Relaxed structures: C2/c V2Se9(110) on P-4m2 InGaAs2(001) [zincblende (100)]

1 cell of V2Se9(110) on 4 of InGaAs2(001), with [001] along [010]; the film is strained by +4.7% and −2.2% in the plane and −1.2% along its normal. The learned potential PET-MAD placed the film on the substrate, for up to three pairs of terminations. DFT then relaxed up to 6 Å on each side of the interface, with the rest of the substrate held and the rest of the film rigid, and the same atoms of each slab alone.

The interface (32 As, 16 Ga, 16 In, 54 Se and 12 V atoms), relaxed in r2SCAN+rVV10:
130
Lattice="0 8.2574 0 -8.2574 0 0 0 0 60.48" pbc="T T F"
As -2.068 0.227 7.135
Ga -6.193 2.06 7.104
As -2.066 3.893 7.137
As -6.197 4.356 7.135
Ga -2.064 6.188 7.104
As -6.195 8.022 7.137
In -4.131 4.124 8.824
In -0.003 4.122 8.827
In -4.131 8.251 8.827
In -0.003 8.253 8.824
As -4.124 2.06 10.445
As -0.003 2.058 10.445
As -8.253 6.189 10.445
As -4.132 6.186 10.445
Ga -6.193 2.064 11.798
Ga -2.064 2.064 11.798
Ga -6.193 6.193 11.798
Ga -2.064 6.193 11.798
As -6.193 0 13.161
As -2.064 0 13.161
As -6.193 4.129 13.161
As -2.064 4.129 13.161
In -4.129 0 14.763
In 0 0 14.763
In -4.129 4.129 14.763
In 0 4.129 14.763
As -4.129 2.064 16.364
As 0 2.064 16.364
As -4.129 6.193 16.364
As 0 6.193 16.364
Ga -6.193 2.064 17.727
Ga -2.064 2.064 17.727
Ga -6.193 6.193 17.727
Ga -2.064 6.193 17.727
As -6.193 0 19.09
As -2.064 0 19.09
As -6.193 4.129 19.09
As -2.064 4.129 19.09
In -4.129 0 20.692
In 0 0 20.692
In -4.129 4.129 20.692
In 0 4.129 20.692
As -4.129 2.064 22.293
As 0 2.064 22.293
As -4.129 6.193 22.293
As 0 6.193 22.293
Ga -6.193 2.064 23.656
Ga -2.064 2.064 23.656
Ga -6.193 6.193 23.656
Ga -2.064 6.193 23.656
As -2.194 0.025 25.049
As -6.111 4.121 25.012
As -1.932 4.122 24.992
As -6.371 8.251 25.041
In -3.986 4.317 26.549
In -4.329 0.204 26.62
In -8.137 3.76 26.621
In -0.199 0.056 26.721
As -0.098 5.921 28.107
As -3.903 2.308 28.22
As -4.097 6.413 28.162
As -7.85 1.879 28.436
Ga -6.207 5.827 29.178
Ga -1.801 2.202 29.433
Se -1.361 4.805 29.837
Se -4.979 3.748 29.898
V -3.426 6.004 30.566
Se -1.66 7.927 30.551
Se -5.817 5.877 31.598
Se -6.125 1.126 31.944
Se -2.693 2.442 31.904
Se -7.531 2.968 32.053
Se -3.42 7.755 32.122
V -5.107 3.336 32.479
Se -2.863 4.673 32.634
Se -0.811 0.749 34.184
V -6.837 2.028 34.223
Se -8.047 6.638 34.167
Se -4.382 2.331 34.724
Se -5.693 4.221 34.753
Se -6.213 7.831 35.036
Se -0.653 3.154 35.147
Se -2.561 6.702 36.205
V -0.273 7.797 36.351
Se -7.604 2.032 36.741
Se -2.389 0.406 37.398
Se -7.686 5.702 37.467
Se -2.472 4.073 38.125
V -1.546 6.567 38.513
Se -7.515 7.663 38.66
Se -1.232 2.892 39.738
Se -3.866 6.489 39.761
Se -4.562 1.872 39.962
Se -5.784 3.819 39.98
V -3.334 4.006 40.604
Se -1.048 5.307 40.74
Se -2.076 7.707 40.695
Se -7.556 1.463 42.075
Se -6.526 7.316 42.12
V -5.271 2.761 42.211
Se -2.82 2.949 42.835
Se -4.042 4.896 42.852
Se -4.739 0.28 43.052
Se -7.373 3.873 43.076
Se -1.089 7.364 44.154
V -7.058 0.202 44.301
Se -6.131 2.695 44.691
Se -0.917 1.068 45.348
Se -6.214 6.365 45.417
Se -1 4.736 46.074
V -0.073 7.23 46.462
Se -6.042 0.068 46.61
Se -8.018 3.554 47.688
Se -2.393 7.152 47.71
Se -4.271 4.55 47.886
Se -3.123 2.563 47.979
V -1.837 4.697 48.548
Se -0.617 0.063 48.701
Se -7.841 5.995 48.677
Se -6.206 2.27 49.732
V -3.795 3.585 50.16
Se -4.601 7.566 50.568
Se -1.297 3.585 50.731
Se -2.44 5.587 50.818
Se -5.823 4.988 50.985
Se -3.255 1.157 51.297
V -5.672 1.261 51.678
Se -7.435 7.94 52.193
Se -4.734 3.582 52.516
Se -7.35 1.654 53.373

The strained slab of C2/c V2Se9(110) alone (54 Se and 12 V atoms), relaxed in r2SCAN+rVV10:
66
Lattice="0 8.2574 0 -8.2574 0 0 0 0 38.4" pbc="T T F"
Se -1.433 5.016 7.243
Se -3.996 3.217 8.028
Se -1.138 6.91 8.512
V -3.059 5.476 8.956
Se -5.477 5.591 9.259
Se -2.864 1.764 9.5
Se -6.258 1.24 9.737
Se -4.077 7.546 9.81
Se -7.395 3.249 9.918
V -4.823 3.229 10.372
Se -2.555 4.529 10.943
Se -0.867 0.818 11.925
Se -8.117 6.69 11.893
V -6.875 2.088 12.044
Se -4.426 2.186 12.616
Se -5.557 4.194 12.621
Se -6.287 7.851 12.796
Se -0.672 3.232 12.96
Se -2.594 6.712 13.969
V -0.306 7.807 14.116
Se -7.637 2.042 14.506
Se -2.422 0.416 15.163
Se -7.719 5.713 15.232
Se -2.505 4.084 15.889
V -1.579 6.578 16.277
Se -7.547 7.673 16.425
Se -1.265 2.902 17.503
Se -3.898 6.5 17.525
Se -4.595 1.883 17.726
Se -5.817 3.83 17.744
V -3.367 4.016 18.368
Se -1.081 5.317 18.505
Se -2.109 7.717 18.459
Se -7.589 1.473 19.84
Se -6.559 7.326 19.885
V -5.303 2.772 19.975
Se -2.853 2.959 20.599
Se -4.075 4.906 20.617
Se -4.771 0.29 20.816
Se -7.405 3.883 20.84
Se -1.121 7.374 21.919
V -7.091 0.212 22.065
Se -6.164 2.705 22.455
Se -0.95 1.078 23.112
Se -6.247 6.375 23.181
Se -1.032 4.746 23.838
V -0.106 7.24 24.227
Se -6.075 0.078 24.374
Se -8.05 3.565 25.452
Se -2.426 7.162 25.475
Se -3.156 2.574 25.744
Se -4.304 4.56 25.651
V -1.87 4.707 26.313
Se -7.874 6.005 26.442
Se -0.65 0.073 26.466
Se -6.239 2.28 27.496
V -3.827 3.596 27.925
Se -4.634 7.576 28.333
Se -1.33 3.595 28.496
Se -2.473 5.597 28.582
Se -5.856 4.998 28.75
Se -3.288 1.168 29.061
V -5.705 1.271 29.443
Se -7.468 7.95 29.957
Se -4.767 3.593 30.281
Se -7.382 1.664 31.138

The interface (32 As, 16 Ga, 16 In, 54 Se and 12 V atoms), relaxed in r2SCAN+rVV10:
130
Lattice="0 8.2574 0 -8.2574 0 0 0 0 60.48" pbc="T T F"
In 0 0.005 6.811
In -4.129 4.133 6.811
As -4.127 1.664 7.062
As 0.001 2.473 7.06
As -8.255 5.793 7.062
As -4.128 6.602 7.06
Ga -6.194 2.063 8.511
Ga -2.065 2.064 8.511
Ga -6.193 6.193 8.511
Ga -2.065 6.191 8.511
As -6.18 4.128 9.907
As -2.076 4.127 9.909
As -6.205 8.255 9.909
As -2.051 8.256 9.907
In -4.129 0 11.506
In 0 0 11.506
In -4.129 4.129 11.506
In 0 4.129 11.506
As -4.129 2.064 13.108
As 0 2.064 13.108
As -4.129 6.193 13.108
As 0 6.193 13.108
Ga -6.193 2.064 14.47
Ga -2.064 2.064 14.47
Ga -6.193 6.193 14.47
Ga -2.064 6.193 14.47
As -6.193 0 15.833
As -2.064 0 15.833
As -6.193 4.129 15.833
As -2.064 4.129 15.833
In -4.129 0 17.435
In 0 0 17.435
In -4.129 4.129 17.435
In 0 4.129 17.435
As -4.129 2.064 19.037
As 0 2.064 19.037
As -4.129 6.193 19.037
As 0 6.193 19.037
Ga -6.193 2.064 20.399
Ga -2.064 2.064 20.399
Ga -6.193 6.193 20.399
Ga -2.064 6.193 20.399
As -6.193 0 21.762
As -2.064 0 21.762
As -6.193 4.129 21.762
As -2.064 4.129 21.762
In -4.129 0 23.364
In 0 0 23.364
In -4.129 4.129 23.364
In 0 4.129 23.364
As -0.065 2.076 24.936
As -4.156 2.055 24.972
As -8.247 6.162 25.001
As -4.061 6.216 24.963
Ga -6.267 1.882 26.279
Ga -6.121 6.439 26.291
Ga -2.093 1.939 26.359
Ga -2.047 6.417 26.413
As -6.232 4.152 27.43
As -2.247 4.14 27.663
As -6.598 0.006 27.847
As -1.698 0.078 27.915
In -4.168 0.136 28.704
Se -4.428 3.461 28.994
In -0.068 4.049 29.144
Se -6.751 2.416 30.479
Se -3.597 6 30.45
V -5.668 4.761 31.037
Se -3.996 8.193 31.358
Se -8.136 5.259 31.534
Se -6.301 7.024 31.592
Se -1.796 2.781 32.288
Se -0.528 0.852 32.374
V -7.555 2.999 32.761
Se -5.085 3.805 32.98
Se -2.367 6.496 34.479
Se -3.43 0.688 34.552
V -1.157 1.889 34.553
Se -6.971 2.069 35.03
Se -8.151 4.06 34.984
Se -0.552 7.682 35.373
Se -3.199 3.043 35.488
Se -5.112 6.574 36.54
V -2.825 7.669 36.686
Se -1.898 1.905 37.077
Se -4.941 0.278 37.733
Se -1.98 5.575 37.802
Se -5.024 3.946 38.46
V -4.097 6.44 38.848
Se -1.809 7.536 38.995
Se -3.784 2.764 40.073
Se -6.417 6.362 40.096
Se -7.114 1.745 40.297
Se -0.078 3.692 40.315
V -5.885 3.878 40.939
Se -4.628 7.579 41.03
Se -3.6 5.179 41.075
Se -1.85 1.335 42.41
V -7.822 2.634 42.546
Se -0.82 7.188 42.455
Se -5.371 2.821 43.17
Se -6.594 4.768 43.188
Se -7.29 0.152 43.387
Se -1.667 3.745 43.411
Se -3.64 7.236 44.489
V -1.352 0.074 44.636
Se -0.425 2.567 45.026
Se -3.468 0.94 45.683
Se -0.508 6.237 45.752
Se -3.551 4.608 46.409
V -2.625 7.102 46.797
Se -0.336 8.198 46.945
Se -2.312 3.427 48.023
Se -4.945 7.024 48.045
Se -6.823 4.422 48.221
Se -5.675 2.436 48.314
V -4.388 4.569 48.883
Se -2.135 5.867 49.012
Se -3.169 8.193 49.036
Se -0.5 2.143 50.067
V -6.346 3.458 50.495
Se -7.153 7.438 50.903
Se -3.849 3.457 51.066
Se -4.992 5.459 51.153
Se -0.117 4.861 51.32
Se -5.806 1.03 51.632
V -8.224 1.133 52.013
Se -1.729 7.812 52.528
Se -7.285 3.455 52.851
Se -1.644 1.526 53.708
